Relaxed structures from a DFT study of Al in place of Zr paired with a vacancy of O at the 180° domain wall on (010) in polar orthorhombic (Pca21) ZrO2

They can include metastable forms and reference structures, such as a clean host or a free molecule. Learned potentials proposed many of the starting structures, and made any amorphous part.

The defect with the wall at one place (AlO111Zr55, charge +1), relaxed in r2SCAN+rVV10:
167
Lattice="5.0826 5.2714 0 -5.0826 5.2714 0 0.0007 0.0002 35.3542" pbc="T T T"
O -1.239 1.379 0.22
O -3.779 6.532 0.218
O 1.304 6.532 0.218
O -1.239 6.65 0.22
Zr 0.067 2.811 1.156
Zr -2.474 5.094 1.152
Zr 2.608 5.094 1.153
Zr 0.067 8.082 1.156
O -3.12 3.306 2.137
O 1.963 3.306 2.137
O -0.581 4.592 2.138
O -0.581 9.863 2.138
O -0.552 1.953 2.905
O -3.096 5.94 2.905
O 1.987 5.94 2.905
O -0.552 7.224 2.906
Zr 0.119 0.158 3.859
Zr 0.119 5.429 3.86
Zr -2.423 7.729 3.857
Zr 2.66 7.729 3.857
O -1.148 3.856 4.853
O -3.691 4.024 4.854
O 1.392 4.024 4.853
O -1.148 9.128 4.853
O -1.138 1.216 5.254
O -1.138 6.488 5.255
O -3.678 6.662 5.254
O 1.405 6.662 5.255
Zr 0.127 2.783 6.21
Zr -2.414 5.089 6.208
Zr 2.669 5.088 6.206
Zr 0.127 8.055 6.21
O -3.102 3.313 7.227
O 1.98 3.313 7.228
O -0.562 4.554 7.227
O -0.565 9.824 7.228
O -0.536 1.919 7.947
O -3.076 5.94 7.949
O 2.003 5.942 7.947
O -0.533 7.194 7.951
Zr -4.918 5.406 8.913
Zr 0.167 5.409 8.909
Zr -2.377 7.721 8.911
Zr 2.704 7.713 8.907
O -1.102 3.832 9.925
O -3.645 4.009 9.928
O 1.439 4.021 9.924
O -1.104 9.104 9.935
O -1.085 1.189 10.311
O -1.081 6.463 10.319
O 1.461 6.65 10.327
O -3.624 6.65 10.315
Zr 0.176 2.766 11.263
Zr -2.356 5.063 11.252
Zr 2.717 5.077 11.273
Zr 0.177 8.031 11.277
O -3.051 3.299 12.305
O 2.031 3.296 12.283
O -0.518 4.535 12.308
O -0.523 9.802 12.303
O -0.504 1.907 12.991
O -3.032 5.931 12.998
O -0.465 7.177 13.031
O 2.055 5.921 13.053
Zr -4.84 5.411 13.939
Zr 0.213 5.368 13.995
Zr -2.339 7.683 13.953
Zr 2.739 7.694 13.986
O -1.049 3.783 15.023
O -3.607 3.987 14.98
O 1.496 3.958 14.971
O -1.06 9.089 15.001
O -1.011 1.177 15.338
O -1.056 6.417 15.36
O -3.587 6.669 15.374
O 1.52 6.553 15.51
Zr 2.879 4.991 16.218
Zr -2.356 5.065 16.322
Zr 0.174 2.739 16.39
Zr 0.206 8.018 16.409
O -3.045 3.168 17.335
O 1.939 3.562 17.434
O -0.614 4.46 17.428
O -0.444 9.799 17.414
O -3.118 6.002 17.967
O -0.607 7.131 18.023
O -0.652 1.734 18.088
Al -4.684 5.506 18.793
Zr -2.514 7.807 19.107
Zr -2.362 2.601 19.153
Zr -0.125 5.432 19.154
O -3.851 4.175 19.887
O 1.263 4.108 19.993
O -1.275 3.97 20.084
O 1.296 6.686 20.079
O -1.301 9.116 20.07
O 1.206 1.422 20.274
O -1.299 6.545 20.455
O -1.327 1.431 20.598
Zr 2.628 5.154 21.349
Zr -2.642 5.176 21.403
Zr 0.015 8.151 21.363
Zr 0.026 2.831 21.468
O -3.197 3.333 22.259
O 1.902 3.333 22.341
O -0.701 4.633 22.363
O 4.465 4.639 22.351
O 1.855 6.013 23.038
O -3.253 6.007 23.106
O -0.667 7.284 23.087
O -0.644 2.02 23.193
Zr -0.022 0.216 24.139
Zr -0.018 5.487 24.073
Zr -2.548 7.785 24.105
Zr 2.525 7.768 24.085
O 1.229 3.937 25.02
O -1.317 4.051 25.034
O 3.768 4.051 25.036
O 1.232 9.198 25.005
O 1.263 6.68 25.445
O 1.259 1.405 25.477
O -1.282 6.571 25.452
O 3.778 6.572 25.484
Zr -0.039 2.847 26.426
Zr -2.569 5.127 26.429
Zr 2.496 5.127 26.439
Zr -0.03 8.107 26.428
O -1.924 3.336 27.387
O 3.161 3.332 27.381
O 0.617 4.628 27.383
O 0.619 9.898 27.371
O 0.629 7.254 28.148
O 0.617 1.987 28.156
O -1.912 5.973 28.153
O 3.162 5.966 28.164
Zr -0.029 0.193 29.132
Zr -0.03 5.465 29.141
Zr -2.572 7.759 29.133
Zr 2.516 7.759 29.137
O 1.242 3.896 30.093
O 3.785 4.05 30.093
O -1.297 4.052 30.095
O 1.242 9.166 30.089
O -1.293 1.414 30.508
O -3.835 6.528 30.503
O 1.247 6.53 30.506
O -1.295 6.687 30.504
Zr -0.016 2.819 31.482
Zr -2.56 5.118 31.479
Zr 2.525 5.117 31.478
Zr -0.017 8.092 31.481
O -1.892 3.324 32.443
O 3.191 3.324 32.443
O -4.43 4.608 32.444
O 0.653 4.608 32.444
O 0.668 1.973 33.216
O -1.871 5.953 33.215
O 3.211 5.952 33.216
O 0.667 7.246 33.217
Zr 0.026 0.183 34.187
Zr 0.026 5.455 34.186
Zr -2.515 7.736 34.184
Zr 2.567 7.736 34.183
O -1.211 3.899 35.13
O -3.754 4.014 35.133
O 1.329 4.014 35.133
O -1.211 9.17 35.13
